Computed properties of CaMgPCl (Pmm2)

This crystal was modelled from CaHgPBr (Pmm2; itself a randomly generated crystal) by replacing Br by Cl, then replacing Hg by Mg.

How was it computed?
We optimised the atoms and lattice with plane-wave PBE+D3(BJ) in GPAW, keeping the symmetry. We then ran the hybrid PBE0 (VASP) on the result.

Computing times, on virtual CPUs of a shared server
Method | k-points | One run
PBE+D3(BJ) (GPAW) | 9×8×8 | 1.7 min on 2 CPUs
PBE0 (VASP) | 5×4×4 | not given
One run is the wall time to compute the 4-atom cell from scratch, at fixed geometry with those k-points, plus any analysis of its bands, orbitals and charges, which differs between methods.

The cell's proportions changed by 45% as it relaxed. The formation energy's elemental references include orthorhombic P.

Where are the atoms?
The crystal is orthorhombic (Pmm2). Its primitive cell in JSON:
{"lattice_angstrom": [[5.1899, 0.0, 0.0], [0.0, 4.1024, 0.0], [0.0, 0.0, 4.1053]], "species": ["P", "Ca", "Cl", "Mg"], "fractional": [[0.5, 0.0, 0.4411], [0.5, 0.5, 0.9468], [0.0, 0.5, 0.9079], [0.0, 0.0, 0.468]]}

Ca has 2 Cl at 2.60 and 4 P at 2.89 to 2.92 Å; Mg has 2 Cl at 2.73 and 2 P at 2.60 Å.

What does the calculation predict?
Property | PBE+D3(BJ) | PBE0
Band gap (eV) | 0.00 | 1.10
Formation energy (eV/atom) | −1.330 | n/a
Volume per atom (Å³) | 21.85 | n/a
Highest TO phonon at Γ (cm⁻¹) | 372 | n/a

It has no band gap in PBE+D3(BJ).

What is known of its stability?
At 0 K, PBE+D3(BJ) finds no imaginary vibration at the zone centre.